Relaxed surfaces of RhSb (Pnma)

Miller indices refer to the conventional cell with roughly a = 6.0 Å, b = 3.9 Å, c = 6.3 Å. A slab's termination, or an adsorbate's site, needn't be the most stable one. Unless it was free, the lattice is the bulk crystal's, which may come from another functional.

A (001) slab (8 Rh and 8 Sb atoms), relaxed in RPBE:
16
Lattice="3.9449 0 0 0 6.0739 0 0 0 26.1008" pbc="T T F"
Sb 2.959 1.855 7.094
Rh 0.986 0.128 8.071
Rh 0.986 2.986 8.541
Sb 2.959 4.777 9.077
Sb 0.986 1.204 10.434
Rh 2.959 3.014 11.101
Rh 2.959 6.046 11.772
Sb 0.986 4.247 12.449
Sb 2.959 1.827 13.652
Rh 0.986 0.027 14.328
Rh 0.986 3.06 15
Sb 2.959 4.87 15.666
Sb 0.986 1.297 17.024
Rh 2.959 3.088 17.56
Rh 2.959 5.946 18.03
Sb 0.986 4.219 19.007

A (001) slab with CO added as an adsorbate (1 C, 1 O, 16 Rh and 16 Sb atoms), relaxed in RPBE with the first 22 atoms held:
34
Lattice="3.9449 6.0739 0 -3.9449 6.0739 0 0 0 26.1008" pbc="T T F"
Sb -0.986 1.855 5.844
Sb -0.986 7.929 5.844
Rh -2.959 6.202 6.821
Rh 0.986 6.202 6.821
Rh 0.986 2.986 7.291
Rh 0.986 9.06 7.291
Sb -0.986 4.777 7.827
Sb 2.959 4.777 7.827
Sb -2.959 7.277 9.184
Sb 0.986 7.277 9.184
Rh -0.986 3.014 9.851
Rh -0.986 9.088 9.851
Rh -0.986 6.046 10.522
Rh 2.959 6.046 10.522
Sb 0.986 4.247 11.199
Sb 0.986 10.321 11.199
Sb -0.986 1.827 12.402
Sb -0.986 7.9 12.402
Rh -2.959 6.101 13.078
Rh 0.986 6.101 13.078
Rh 0.986 3.06 13.75
Rh 0.986 9.134 13.75
Sb 2.959 4.867 14.408
Sb -0.986 4.897 14.475
Sb -2.975 7.329 15.756
Sb 1.002 7.329 15.756
Rh -0.987 9.114 16.227
Rh -0.987 3.07 16.301
Rh 2.958 5.883 16.79
Rh -0.987 5.967 17.024
Sb 1.004 4.109 17.782
Sb 0.967 10.183 17.782
C -0.99 6.632 18.81
O -0.992 7.035 19.898

A (001) slab with CO added as an adsorbate (1 C, 1 O, 16 Rh and 16 Sb atoms), relaxed in RPBE with the first 22 atoms held:
34
Lattice="3.9449 6.0739 0 -3.9449 6.0739 0 0 0 26.1008" pbc="T T F"
Sb -0.986 1.855 5.844
Sb -0.986 7.929 5.844
Rh -2.959 6.202 6.821
Rh 0.986 6.202 6.821
Rh 0.986 2.986 7.291
Rh 0.986 9.06 7.291
Sb -0.986 4.777 7.827
Sb 2.959 4.777 7.827
Sb -2.959 7.277 9.184
Sb 0.986 7.277 9.184
Rh -0.986 3.014 9.851
Rh -0.986 9.088 9.851
Rh -0.986 6.046 10.522
Rh 2.959 6.046 10.522
Sb 0.986 4.247 11.199
Sb 0.986 10.321 11.199
Sb -0.986 1.827 12.402
Sb -0.986 7.9 12.402
Rh -2.959 6.101 13.078
Rh 0.986 6.101 13.078
Rh 0.986 3.06 13.75
Rh 0.986 9.134 13.75
Sb -0.986 4.787 14.447
Sb 2.959 4.915 14.406
Sb -2.834 7.329 15.709
Sb 0.863 7.33 15.706
Rh -0.984 9.298 16.304
Rh -0.986 2.856 16.62
Rh -0.981 5.749 16.826
Rh 2.956 6.141 16.928
Sb 1.075 4.318 17.831
Sb 0.9 10.403 17.826
C -0.997 1.645 18.246
O -1.011 1.698 19.427
